Relaxed structures from a DFT study of Si substituting for Ti at the (113) twin boundary in C54 TiSi2

They can include metastable forms and reference structures, such as a clean host or a free molecule. Learned potentials proposed many of the starting structures, and made any amorphous part.

A periodic cell (97 Si and 47 Ti atoms), relaxed in r2SCAN with the first 20 atoms held:
144
Lattice="9.5151 0 0 3.6002 7.5218 0 0 0 28.5201" pbc="T T T"
Si 4.846 6.03 0.62
Si 9.604 6.03 0.62
Si 2.332 2.714 0.798
Si 7.089 2.714 0.798
Si 7.17 7.119 0.988
Si 11.927 7.119 0.988
Ti 4.736 3.611 1.325
Ti 9.494 3.611 1.325
Ti 1.089 0.76 1.959
Ti 5.847 0.76 1.959
Si 5.851 3.106 26.731
Si 10.609 3.106 26.731
Si 4.641 5.986 26.879
Si 9.398 5.986 26.879
Ti 3.598 1.864 27.319
Ti 8.355 1.864 27.319
Si 1.187 0.91 28.019
Si 5.945 0.91 28.019
Ti 2.397 4.916 28.019
Ti 7.155 4.916 28.019
Si 2.351 4.865 2.135
Si 7.107 4.865 2.135
Si 3.524 1.889 2.763
Si 8.282 1.89 2.76
Si 4.797 5.918 3.017
Si 9.555 5.919 3.015
Si 5.931 3.069 3.512
Si 10.687 3.069 3.508
Ti 7.144 7.046 3.672
Ti 11.903 7.048 3.67
Ti 3.537 4.151 4.309
Ti 8.294 4.156 4.308
Si 1.134 0.709 4.497
Si 5.889 0.711 4.496
Si 5.935 5.31 5.132
Si 10.692 5.313 5.126
Si 3.584 1.797 5.271
Si 8.337 1.806 5.263
Si 3.605 6.417 5.839
Si 8.365 6.419 5.848
Ti 10.704 2.946 6.047
Ti 5.942 2.941 6.054
Ti 2.361 0.036 6.639
Ti 7.116 0.048 6.629
Si 8.305 4.106 6.846
Si 3.544 4.105 6.856
Si 4.71 1.178 7.436
Si 9.477 1.185 7.403
Si 5.998 5.2 7.631
Si 10.751 5.208 7.617
Si 2.414 2.293 8.171
Si 7.179 2.289 8.182
Ti 8.358 6.342 8.406
Ti 3.586 6.356 8.382
Ti 4.778 3.421 8.987
Ti 9.521 3.457 8.988
Si 5.967 7.495 9.197
Si 10.672 7.51 9.179
Si 2.346 4.602 9.799
Si 7.166 4.593 9.822
Si 9.527 1.1 9.886
Si 4.809 1.025 9.96
Si 4.828 5.687 10.477
Si 9.589 5.713 10.601
Ti 2.387 2.233 10.695
Ti 7.103 2.236 10.731
Ti 11.971 6.813 11.269
Ti 7.177 6.789 11.448
Si 4.734 3.447 11.543
Si 9.576 3.416 11.536
Si 1.161 0.431 11.971
Si 6.001 0.22 12.203
Si 2.463 4.35 12.402
Si 7.128 4.431 12.461
Si 3.789 1.545 12.604
Si 8.485 1.539 12.616
Ti 4.63 5.59 12.986
Ti 1.264 2.49 13.739
Ti 5.981 2.567 13.735
Si 11.813 6.612 13.707
Si 8.505 6.034 13.935
Si 6.288 7.22 13.891
Si 10.59 4.848 14.848
Si 8.256 1.49 14.862
Si 3.758 1.626 14.914
Si 5.982 4.888 14.976
Si 5.959 0.403 15.314
Si 0.996 0.432 15.437
Ti 3.544 3.99 15.522
Ti 8.324 3.923 15.573
Ti 11.953 6.734 16.179
Ti 7.286 6.793 16.212
Si 5.997 2.713 16.393
Si 10.754 2.698 16.374
Si 4.817 5.638 17.006
Si 9.599 5.613 17.013
Si 3.534 1.606 17.306
Si 8.295 1.595 17.269
Si 2.39 4.494 17.751
Si 7.167 4.502 17.772
Ti 5.953 0.485 17.942
Ti 1.209 0.483 17.964
Ti 4.801 3.386 18.561
Ti 9.56 3.373 18.553
Si 11.98 6.82 18.746
Si 7.228 6.823 18.764
Si 2.403 2.232 19.396
Si 7.169 2.221 19.386
Si 4.764 5.734 19.52
Si 9.523 5.726 19.528
Si 4.75 1.114 20.112
Si 9.496 1.112 20.109
Ti 2.409 4.588 20.301
Ti 7.164 4.584 20.314
Ti 5.993 7.485 20.895
Ti 10.751 7.484 20.894
Si 4.807 3.426 21.108
Si 9.565 3.427 21.106
Si 3.641 6.333 21.684
Si 8.398 6.333 21.687
Si 2.365 2.321 21.887
Si 7.123 2.32 21.884
Si 5.945 5.221 22.439
Si 10.706 5.218 22.436
Ti 9.53 1.164 22.649
Ti 4.772 1.164 22.651
Ti 3.591 4.077 23.258
Ti 8.348 4.077 23.257
Si 2.422 0.005 23.44
Si 7.179 0.004 23.437
Si 5.993 2.909 24.067
Si 10.75 2.91 24.066
Si 3.566 6.443 24.202
Si 8.324 6.443 24.203
Si 3.545 1.806 24.782
Si 8.303 1.805 24.78
Ti 5.995 5.257 24.973
Ti 10.753 5.257 24.973
Ti 1.194 0.702 25.585
Ti 5.953 0.701 25.585
Si 3.611 4.064 25.829
Si 8.369 4.063 25.828
Si 7.151 7.059 26.371
Si 11.91 7.059 26.371

A periodic cell (97 Si and 47 Ti atoms), relaxed in r2SCAN with the first 20 atoms held:
144
Lattice="9.5151 0 0 3.6002 7.5218 0 0 0 28.5201" pbc="T T T"
Si 4.846 6.03 0.62
Si 9.604 6.03 0.62
Si 2.332 2.714 0.798
Si 7.089 2.714 0.798
Si 7.17 7.119 0.988
Si 11.927 7.119 0.988
Ti 4.736 3.611 1.325
Ti 9.494 3.611 1.325
Ti 1.089 0.76 1.959
Ti 5.847 0.76 1.959
Si 5.851 3.106 26.731
Si 10.609 3.106 26.731
Si 4.641 5.986 26.879
Si 9.398 5.986 26.879
Ti 3.598 1.864 27.319
Ti 8.355 1.864 27.319
Si 1.187 0.91 28.019
Si 5.945 0.91 28.019
Ti 2.397 4.916 28.019
Ti 7.155 4.916 28.019
Si 2.35 4.866 2.127
Si 7.105 4.865 2.131
Si 3.525 1.888 2.757
Si 8.28 1.89 2.757
Si 4.795 5.921 3.011
Si 9.549 5.922 3.01
Si 5.935 3.062 3.508
Si 10.693 3.065 3.497
Ti 7.144 7.046 3.667
Ti 11.901 7.049 3.659
Ti 3.538 4.151 4.29
Ti 8.296 4.151 4.295
Si 1.13 0.713 4.487
Si 5.894 0.706 4.494
Si 5.936 5.299 5.111
Si 10.696 5.309 5.103
Si 3.586 1.803 5.261
Si 8.342 1.799 5.261
Si 3.604 6.417 5.818
Si 8.366 6.41 5.835
Ti 10.7 2.945 6.03
Ti 5.95 2.932 6.056
Ti 2.36 0.033 6.609
Ti 7.119 0.043 6.634
Si 3.552 4.103 6.824
Si 8.292 4.095 6.833
Si 4.721 1.172 7.419
Si 9.48 1.189 7.404
Si 5.994 5.196 7.596
Si 10.74 5.206 7.576
Si 2.424 2.293 8.124
Si 7.182 2.278 8.21
Ti 3.592 6.362 8.349
Ti 8.355 6.34 8.383
Ti 9.536 3.435 8.94
Ti 4.775 3.425 8.961
Si 5.943 7.508 9.137
Si 10.725 7.481 9.2
Si 2.37 4.613 9.708
Si 7.143 4.543 9.765
Si 4.845 1.061 9.929
Si 9.502 1.076 9.937
Si 4.823 5.693 10.433
Si 9.572 5.681 10.527
Ti 2.413 2.247 10.631
Ti 7.191 2.204 10.81
Ti 7.186 6.816 11.277
Si 9.654 3.379 11.428
Ti 11.928 6.792 11.373
Si 4.772 3.399 11.52
Si 1.289 0.441 11.887
Si 2.523 4.326 12.139
Si 5.987 0.398 12.198
Si 7.116 4.486 12.283
Si 3.707 1.498 12.587
Ti 4.769 5.632 12.946
Ti 9.531 5.522 13.069
Si 8.361 2.651 13.23
Si 7.125 6.57 13.721
Si 9.408 0.439 13.768
Ti 1.313 2.671 13.768
Ti 5.874 2.679 13.771
Si 11.988 5.835 13.891
Si 5.693 0.039 14.796
Si 3.588 1.55 14.883
Si 5.965 4.896 15.051
Si 7.556 1.276 15.289
Si 10.623 4.798 15.314
Si 1.409 0.482 15.502
Ti 8.325 3.787 15.594
Ti 3.588 3.99 15.581
Ti 7.226 6.795 16.232
Si 5.898 2.797 16.411
Si 10.704 2.644 16.464
Si 4.792 5.641 17.079
Si 9.41 5.59 17.162
Si 3.553 1.621 17.299
Si 8.45 1.455 17.401
Si 2.391 4.491 17.762
Si 7.129 4.464 17.784
Ti 5.964 0.486 17.881
Ti 1.262 0.467 18.046
Ti 4.809 3.366 18.601
Ti 9.545 3.374 18.621
Si 11.943 6.837 18.677
Si 7.229 6.812 18.775
Si 2.42 2.245 19.417
Si 7.183 2.213 19.381
Si 4.75 5.724 19.554
Si 9.539 5.715 19.6
Si 4.777 1.097 20.106
Si 9.478 1.094 20.142
Ti 2.402 4.598 20.307
Ti 7.17 4.575 20.334
Ti 5.991 7.485 20.897
Ti 10.762 7.481 20.915
Si 4.814 3.413 21.132
Si 9.572 3.404 21.148
Si 3.634 6.333 21.703
Si 8.388 6.334 21.715
Si 2.367 2.317 21.904
Si 7.126 2.317 21.895
Si 5.939 5.22 22.448
Si 10.706 5.223 22.451
Ti 4.777 1.162 22.657
Ti 9.532 1.163 22.675
Ti 3.593 4.077 23.269
Ti 8.345 4.08 23.275
Si 2.427 0.003 23.446
Si 7.18 0.004 23.453
Si 5.995 2.908 24.075
Si 10.75 2.913 24.08
Si 3.567 6.442 24.216
Si 8.327 6.444 24.217
Si 3.549 1.804 24.785
Si 8.3 1.805 24.791
Ti 5.998 5.256 24.979
Ti 10.757 5.256 24.982
Ti 1.196 0.703 25.589
Ti 5.952 0.703 25.592
Si 3.613 4.063 25.834
Si 8.37 4.063 25.837
Si 7.15 7.059 26.38
Si 11.908 7.058 26.381

A periodic cell (97 Si and 47 Ti atoms), relaxed in r2SCAN with the first 20 atoms held:
144
Lattice="9.5151 0 0 3.6002 7.5218 0 0 0 28.5201" pbc="T T T"
Si 4.846 6.03 0.62
Si 9.604 6.03 0.62
Si 2.332 2.714 0.798
Si 7.089 2.714 0.798
Si 7.17 7.119 0.988
Si 11.927 7.119 0.988
Ti 4.736 3.611 1.325
Ti 9.494 3.611 1.325
Ti 1.089 0.76 1.959
Ti 5.847 0.76 1.959
Si 5.851 3.106 26.731
Si 10.609 3.106 26.731
Si 4.641 5.986 26.879
Si 9.398 5.986 26.879
Ti 3.598 1.864 27.319
Ti 8.355 1.864 27.319
Si 1.187 0.91 28.019
Si 5.945 0.91 28.019
Ti 2.397 4.916 28.019
Ti 7.155 4.916 28.019
Si 2.338 4.872 2.131
Si 7.094 4.872 2.131
Si 3.518 1.905 2.764
Si 8.275 1.905 2.763
Si 4.774 5.932 3.014
Si 9.531 5.933 3.013
Si 5.91 3.087 3.512
Si 10.668 3.086 3.512
Ti 7.118 7.067 3.665
Ti 11.876 7.067 3.667
Ti 3.508 4.18 4.309
Ti 8.267 4.181 4.309
Si 1.1 0.737 4.495
Si 5.857 0.738 4.493
Si 5.901 5.346 5.128
Si 10.66 5.345 5.122
Si 3.538 1.834 5.27
Si 8.297 1.837 5.27
Si 3.561 6.458 5.846
Si 8.317 6.46 5.844
Ti 5.894 2.983 6.05
Ti 10.653 2.983 6.048
Ti 2.308 0.086 6.64
Ti 7.065 0.09 6.634
Si 3.488 4.149 6.849
Si 8.247 4.151 6.85
Si 4.661 1.242 7.428
Si 9.415 1.244 7.427
Si 5.928 5.252 7.62
Si 10.672 5.256 7.608
Si 2.348 2.353 8.18
Si 7.106 2.362 8.183
Ti 3.517 6.416 8.389
Ti 8.272 6.414 8.385
Ti 4.696 3.505 8.994
Ti 9.452 3.509 9.003
Si 2.264 0.05 9.188
Si 7.018 0.058 9.172
Si 2.279 4.667 9.76
Si 7.041 4.675 9.808
Si 4.713 1.14 9.941
Si 9.476 1.145 9.937
Si 4.731 5.768 10.529
Si 9.479 5.789 10.524
Ti 2.287 2.325 10.714
Ti 7.039 2.321 10.719
Ti 7.077 6.902 11.346
Ti 11.834 6.9 11.307
Si 4.675 3.494 11.554
Si 9.398 3.529 11.584
Si 1.1 0.54 12.104
Si 5.876 0.545 12.11
Si 2.329 4.506 12.305
Si 7.112 4.505 12.399
Si 8.4 1.604 12.635
Si 3.606 1.594 12.667
Ti 4.644 5.723 13.086
Ti 9.351 5.735 13.069
Si 11.709 6.752 13.728
Ti 5.871 2.687 13.783
Ti 10.682 2.675 13.762
Si 6.925 6.827 13.801
Si 3.358 4.162 14.542
Si 8.266 1.452 14.904
Si 3.561 1.768 14.958
Si 6.158 4.84 15.048
Si 10.639 4.898 15.036
Si 1.281 0.308 15.238
Si 5.891 0.412 15.204
Ti 8.472 3.821 15.704
Ti 12.163 6.629 16.162
Ti 7.37 6.735 16.245
Si 1.274 2.546 16.412
Si 6.177 2.63 16.443
Si 4.896 5.472 17.058
Si 9.703 5.575 17.089
Si 8.401 1.51 17.293
Si 3.618 1.547 17.356
Si 2.631 4.326 17.726
Si 7.265 4.431 17.808
Ti 1.3 0.376 17.938
Ti 6.041 0.419 17.93
Ti 4.933 3.306 18.626
Ti 9.671 3.302 18.575
Si 12.055 6.702 18.745
Si 7.285 6.758 18.781
Si 2.475 2.144 19.426
Si 7.272 2.142 19.409
Si 4.842 5.681 19.546
Si 9.622 5.652 19.559
Si 4.834 1.048 20.121
Si 9.575 1.026 20.104
Ti 2.486 4.517 20.324
Ti 7.234 4.52 20.336
Ti 6.072 7.425 20.926
Ti 10.83 7.428 20.901
Si 4.868 3.372 21.146
Si 9.641 3.358 21.123
Si 3.705 6.284 21.7
Si 8.467 6.286 21.702
Si 2.427 2.265 21.909
Si 7.183 2.26 21.902
Si 10.761 5.176 22.446
Si 6.003 5.181 22.46
Ti 4.821 1.117 22.668
Ti 9.581 1.12 22.665
Ti 3.636 4.043 23.271
Ti 8.399 4.039 23.259
Si 6.065 7.491 23.462
Si 10.824 7.487 23.45
Si 6.033 2.885 24.076
Si 10.79 2.886 24.074
Si 3.601 6.412 24.215
Si 8.359 6.407 24.216
Si 3.578 1.785 24.785
Si 8.336 1.781 24.782
Ti 6.02 5.233 24.991
Ti 10.778 5.234 24.987
Ti 1.22 0.688 25.59
Ti 5.979 0.686 25.588
Si 8.386 4.049 25.832
Si 3.628 4.05 25.836
Si 7.165 7.053 26.377
Si 11.922 7.052 26.379

A periodic cell (97 Si and 47 Ti atoms), relaxed in r2SCAN with the first 20 atoms held:
144
Lattice="9.5151 0 0 3.6002 7.5218 0 0 0 28.5201" pbc="T T T"
Si 4.846 6.03 0.62
Si 9.604 6.03 0.62
Si 2.332 2.714 0.798
Si 7.089 2.714 0.798
Si 7.17 7.119 0.988
Si 11.927 7.119 0.988
Ti 4.736 3.611 1.325
Ti 9.494 3.611 1.325
Ti 1.089 0.76 1.959
Ti 5.847 0.76 1.959
Si 5.851 3.106 26.731
Si 10.609 3.106 26.731
Si 4.641 5.986 26.879
Si 9.398 5.986 26.879
Ti 3.598 1.864 27.319
Ti 8.355 1.864 27.319
Si 1.187 0.91 28.019
Si 5.945 0.91 28.019
Ti 2.397 4.916 28.019
Ti 7.155 4.916 28.019
Si 2.343 4.868 2.134
Si 7.101 4.869 2.131
Si 3.521 1.899 2.764
Si 8.278 1.899 2.763
Si 4.784 5.925 3.015
Si 9.543 5.927 3.014
Si 5.921 3.079 3.51
Si 10.677 3.078 3.515
Ti 7.129 7.058 3.667
Ti 11.889 7.058 3.668
Ti 3.521 4.169 4.311
Ti 8.279 4.17 4.305
Si 1.116 0.725 4.497
Si 5.871 0.727 4.493
Si 5.915 5.329 5.128
Si 10.672 5.33 5.126
Si 3.557 1.819 5.272
Si 8.314 1.825 5.266
Si 3.581 6.437 5.846
Si 8.338 6.443 5.842
Ti 5.918 2.964 6.051
Ti 10.677 2.966 6.059
Ti 2.33 0.068 6.643
Ti 7.085 0.073 6.63
Si 8.27 4.134 6.848
Si 3.518 4.125 6.859
Si 4.678 1.223 7.426
Si 9.446 1.214 7.409
Si 5.962 5.219 7.617
Si 10.715 5.238 7.619
Si 2.373 2.324 8.206
Si 7.138 2.336 8.179
Ti 3.557 6.386 8.386
Ti 8.3 6.394 8.384
Ti 4.727 3.466 9.013
Ti 9.484 3.494 8.997
Si 2.297 0.007 9.19
Si 7.058 0.019 9.166
Si 2.309 4.644 9.793
Si 7.081 4.637 9.804
Si 4.76 1.104 9.948
Si 9.48 1.136 9.903
Si 4.776 5.669 10.517
Si 9.539 5.759 10.514
Ti 7.117 2.291 10.724
Ti 2.331 2.27 10.778
Ti 7.141 6.805 11.324
Ti 11.897 6.878 11.303
Si 4.645 3.466 11.605
Si 9.483 3.538 11.566
Si 1.148 0.313 11.883
Si 5.992 0.486 12.077
Si 2.294 4.431 12.388
Si 7.271 4.399 12.543
Si 3.8 1.445 12.613
Si 8.432 1.576 12.693
Ti 4.638 5.629 13.089
Ti 9.423 5.745 13.117
Si 1.42 2.184 13.517
Si 11.82 6.567 13.747
Ti 5.922 2.594 13.776
Si 6.944 6.667 13.771
Si 10.816 4.436 14.802
Si 3.776 1.448 14.923
Si 8.03 1.384 14.954
Si 6.04 4.801 15.055
Si 5.955 0.207 15.184
Si 1.228 0.328 15.292
Ti 8.4 3.843 15.57
Ti 3.675 3.857 15.669
Ti 7.341 6.714 16.226
Ti 12.057 6.675 16.194
Si 6.054 2.616 16.422
Si 1.288 2.656 16.433
Si 4.88 5.601 17.038
Si 9.67 5.554 17.007
Si 8.394 1.545 17.295
Si 3.574 1.559 17.301
Si 2.425 4.442 17.795
Si 7.228 4.426 17.776
Ti 1.258 0.442 17.93
Ti 6.016 0.423 17.941
Ti 4.849 3.339 18.57
Ti 9.604 3.335 18.594
Si 7.27 6.767 18.769
Si 12.026 6.771 18.763
Si 2.444 2.19 19.402
Si 7.215 2.175 19.392
Si 4.811 5.692 19.542
Si 9.572 5.698 19.52
Si 4.787 1.072 20.103
Si 9.545 1.078 20.111
Ti 7.21 4.545 20.32
Ti 2.448 4.555 20.33
Ti 6.032 7.455 20.901
Ti 10.79 7.454 20.903
Si 4.844 3.388 21.115
Si 9.603 3.397 21.128
Si 3.677 6.31 21.695
Si 8.436 6.304 21.691
Si 2.396 2.291 21.893
Si 7.154 2.29 21.89
Si 5.977 5.194 22.443
Si 10.734 5.2 22.449
Ti 4.799 1.137 22.654
Ti 9.559 1.139 22.658
Ti 3.618 4.058 23.26
Ti 8.372 4.058 23.263
Si 6.045 7.504 23.446
Si 10.804 7.508 23.447
Si 6.015 2.894 24.068
Si 10.773 2.896 24.072
Si 3.585 6.425 24.21
Si 8.343 6.426 24.208
Si 3.564 1.792 24.78
Si 8.321 1.794 24.782
Ti 6.009 5.244 24.98
Ti 10.766 5.245 24.982
Ti 1.21 0.693 25.586
Ti 5.968 0.694 25.587
Si 3.621 4.056 25.83
Si 8.378 4.056 25.832
Si 7.159 7.055 26.373
Si 11.917 7.056 26.374

A periodic cell (97 Si and 47 Ti atoms), relaxed in r2SCAN with the first 20 atoms held:
144
Lattice="9.5151 0 0 3.6002 7.5218 0 0 0 28.5201" pbc="T T T"
Si 4.846 6.03 0.62
Si 9.604 6.03 0.62
Si 2.332 2.714 0.798
Si 7.089 2.714 0.798
Si 7.17 7.119 0.988
Si 11.927 7.119 0.988
Ti 4.736 3.611 1.325
Ti 9.494 3.611 1.325
Ti 1.089 0.76 1.959
Ti 5.847 0.76 1.959
Si 5.851 3.106 26.731
Si 10.609 3.106 26.731
Si 4.641 5.986 26.879
Si 9.398 5.986 26.879
Ti 3.598 1.864 27.319
Ti 8.355 1.864 27.319
Si 1.187 0.91 28.019
Si 5.945 0.91 28.019
Ti 2.397 4.916 28.019
Ti 7.155 4.916 28.019
Si 2.349 4.866 2.127
Si 7.106 4.864 2.132
Si 3.524 1.888 2.76
Si 8.28 1.893 2.762
Si 4.792 5.922 3.013
Si 9.547 5.923 3.012
Si 5.934 3.062 3.511
Si 10.688 3.069 3.498
Ti 7.144 7.047 3.671
Ti 11.897 7.05 3.658
Ti 3.533 4.149 4.292
Ti 8.293 4.154 4.298
Si 1.129 0.716 4.487
Si 5.892 0.707 4.504
Si 5.936 5.3 5.112
Si 10.693 5.314 5.11
Si 3.585 1.799 5.264
Si 8.335 1.797 5.265
Si 3.596 6.421 5.808
Si 8.364 6.41 5.842
Ti 10.699 2.946 6.026
Ti 5.941 2.938 6.061
Ti 2.344 0.04 6.626
Ti 7.114 0.043 6.662
Si 3.547 4.103 6.828
Si 8.287 4.085 6.844
Si 4.713 1.174 7.428
Si 9.471 1.208 7.419
Si 5.992 5.202 7.596
Si 10.737 5.208 7.585
Si 2.411 2.308 8.145
Si 7.174 2.262 8.211
Ti 3.606 6.362 8.315
Ti 8.368 6.339 8.393
Ti 4.779 3.419 8.952
Ti 9.528 3.438 8.957
Si 2.312 0.009 9.157
Si 10.827 7.434 9.333
Si 2.374 4.639 9.698
Si 7.128 4.559 9.756
Si 9.42 1.018 9.927
Si 4.847 1.053 9.917
Si 4.812 5.693 10.429
Si 9.528 5.682 10.554
Ti 2.344 2.316 10.672
Ti 7.135 2.223 10.81
Ti 7.178 6.831 11.275
Si 4.709 3.432 11.477
Si 9.632 3.411 11.453
Si 1.262 0.424 11.877
Si 5.937 0.379 12.204
Si 6.924 4.512 12.248
Si 3.631 1.506 12.602
Si 2.652 4.147 12.56
Ti 4.614 5.661 12.96
Ti 9.214 5.51 13.137
Si 8.276 2.733 13.224
Si 11.519 6.316 13.233
Si 6.886 6.699 13.721
Si 9.405 0.424 13.815
Ti 10.738 2.584 13.807
Ti 5.801 2.663 13.755
Si 5.691 0.031 14.898
Si 3.574 1.5 14.894
Si 10.753 4.817 15.037
Si 5.937 4.902 15.011
Si 7.509 1.424 15.257
Si 1.361 0.463 15.567
Ti 8.349 3.821 15.637
Ti 3.576 3.899 15.612
Ti 12.057 6.73 16.137
Ti 7.248 6.76 16.219
Si 5.899 2.809 16.439
Si 10.725 2.7 16.454
Si 4.82 5.624 17.04
Si 9.574 5.627 17
Si 3.546 1.599 17.306
Si 8.429 1.551 17.377
Si 2.418 4.467 17.795
Si 7.17 4.473 17.793
Ti 5.975 0.472 17.886
Ti 1.22 0.461 18.027
Ti 4.799 3.374 18.595
Ti 9.562 3.391 18.604
Si 11.979 6.797 18.749
Si 7.235 6.811 18.772
Si 2.419 2.226 19.418
Si 7.166 2.213 19.379
Si 9.531 5.744 19.531
Si 4.775 5.717 19.562
Si 4.77 1.095 20.1
Si 9.492 1.11 20.141
Ti 2.414 4.586 20.327
Ti 7.178 4.575 20.324
Ti 6.002 7.481 20.906
Ti 10.762 7.48 20.901
Si 4.818 3.412 21.129
Si 9.577 3.42 21.136
Si 3.645 6.33 21.705
Si 8.41 6.329 21.697
Si 2.37 2.313 21.905
Si 7.127 2.315 21.893
Si 5.95 5.217 22.447
Si 10.71 5.22 22.452
Ti 4.778 1.159 22.655
Ti 9.533 1.161 22.669
Ti 3.596 4.074 23.267
Ti 8.351 4.077 23.269
Si 7.184 0.004 23.448
Si 6.029 7.521 23.448
Si 5.997 2.906 24.072
Si 10.753 2.91 24.077
Si 3.571 6.44 24.213
Si 8.327 6.443 24.211
Si 3.551 1.802 24.785
Si 8.304 1.804 24.788
Ti 6 5.255 24.98
Ti 10.757 5.256 24.981
Ti 1.197 0.701 25.588
Ti 5.955 0.701 25.589
Si 3.614 4.061 25.833
Si 8.371 4.063 25.834
Si 7.153 7.058 26.378
Si 11.91 7.059 26.378

A periodic cell (96 Si and 48 Ti atoms), relaxed in r2SCAN with the first 20 atoms held:
144
Lattice="9.5151 0 0 3.6002 7.5218 0 0 0 28.5201" pbc="T T T"
Si 4.846 6.03 0.62
Si 9.604 6.03 0.62
Si 2.332 2.714 0.798
Si 7.089 2.714 0.798
Si 7.17 7.119 0.988
Si 11.927 7.119 0.988
Ti 4.736 3.611 1.325
Ti 9.494 3.611 1.325
Ti 1.089 0.76 1.959
Ti 5.847 0.76 1.959
Si 5.851 3.106 26.731
Si 10.609 3.106 26.731
Si 4.641 5.986 26.879
Si 9.398 5.986 26.879
Ti 3.598 1.864 27.319
Ti 8.355 1.864 27.319
Si 1.187 0.91 28.019
Si 5.945 0.91 28.019
Ti 2.397 4.916 28.019
Ti 7.155 4.916 28.019
Si 2.36 4.869 2.122
Si 7.117 4.867 2.124
Si 3.533 1.888 2.751
Si 8.288 1.896 2.755
Si 4.81 5.927 3.008
Si 9.562 5.931 3.005
Si 5.949 3.068 3.497
Si 10.703 3.071 3.486
Ti 11.921 7.057 3.647
Ti 7.166 7.051 3.662
Ti 3.557 4.153 4.278
Ti 8.313 4.159 4.28
Si 1.163 0.722 4.478
Si 5.924 0.717 4.488
Si 5.967 5.305 5.098
Si 10.727 5.311 5.072
Si 3.625 1.804 5.25
Si 8.379 1.812 5.252
Si 3.632 6.429 5.79
Si 8.403 6.422 5.82
Ti 5.987 2.947 6.04
Ti 10.747 2.954 6.01
Ti 2.392 0.042 6.607
Ti 7.159 0.058 6.619
Si 3.608 4.102 6.807
Si 8.327 4.099 6.815
Si 4.765 1.185 7.412
Si 9.518 1.217 7.399
Si 10.751 5.235 7.521
Si 6.05 5.214 7.585
Si 2.471 2.277 8.117
Si 7.231 2.282 8.183
Ti 3.67 6.375 8.288
Ti 8.443 6.357 8.365
Ti 4.847 3.423 8.943
Ti 9.582 3.438 8.908
Si 2.377 0.008 9.144
Si 10.877 7.489 9.232
Si 2.451 4.532 9.471
Si 7.213 4.576 9.716
Si 4.965 1.051 9.926
Si 9.484 0.994 9.958
Si 4.856 5.718 10.408
Si 9.634 5.68 10.503
Ti 2.471 2.268 10.659
Ti 7.23 2.254 10.788
Ti 7.21 6.876 11.298
Si 9.74 3.355 11.357
Si 4.763 3.437 11.494
Si 2.475 4.637 11.836
Si 1.227 0.539 12.042
Si 6.013 0.43 12.174
Si 7.049 4.557 12.165
Si 3.808 1.54 12.652
Ti 4.814 5.654 12.922
Ti 9.594 5.515 13.037
Si 8.427 3.011 13.227
Ti 8.486 0.475 13.345
Ti 1.391 2.816 13.725
Ti 5.919 2.758 13.709
Si 7.211 6.675 13.769
Si 12.112 5.493 13.934
Si 3.359 1.475 14.912
Si 5.955 4.899 15.043
Si 1.003 0.545 15.245
Si 9.379 6.949 15.184
Si 7.241 1.321 15.412
Si 10.539 4.749 15.38
Ti 8.271 3.782 15.69
Ti 3.541 3.901 15.699
Ti 11.969 6.728 16.259
Ti 7.073 6.783 16.281
Si 5.788 2.822 16.415
Si 10.743 2.608 16.489
Si 4.759 5.615 17.062
Si 9.301 5.556 17.237
Si 3.508 1.586 17.31
Si 8.395 1.545 17.403
Si 7.056 4.42 17.842
Si 2.34 4.454 17.849
Ti 5.921 0.449 17.888
Ti 1.162 0.441 17.977
Ti 4.732 3.351 18.613
Ti 9.509 3.357 18.643
Si 7.166 6.788 18.806
Si 11.91 6.78 18.806
Si 2.372 2.188 19.436
Si 7.12 2.186 19.395
Si 4.72 5.702 19.581
Si 9.498 5.691 19.657
Si 4.723 1.073 20.115
Si 9.456 1.076 20.15
Ti 2.373 4.559 20.364
Ti 7.132 4.552 20.355
Ti 5.957 7.463 20.93
Ti 10.717 7.468 20.938
Si 4.785 3.392 21.148
Si 9.543 3.38 21.17
Si 3.606 6.313 21.725
Si 8.341 6.319 21.74
Si 2.337 2.294 21.92
Si 7.092 2.303 21.913
Si 5.907 5.205 22.467
Si 10.669 5.206 22.473
Ti 4.752 1.146 22.669
Ti 9.507 1.143 22.683
Ti 3.562 4.063 23.278
Ti 8.317 4.066 23.288
Si 6.006 7.509 23.465
Si 10.763 7.511 23.468
Si 5.971 2.897 24.083
Si 10.726 2.898 24.091
Si 3.553 6.428 24.23
Si 8.314 6.431 24.234
Si 3.528 1.798 24.793
Si 8.28 1.8 24.797
Ti 5.993 5.246 24.991
Ti 10.748 5.246 24.993
Ti 1.178 0.698 25.596
Ti 5.935 0.699 25.596
Si 3.61 4.058 25.84
Si 8.367 4.058 25.844
Si 7.14 7.056 26.39
Si 11.899 7.056 26.387
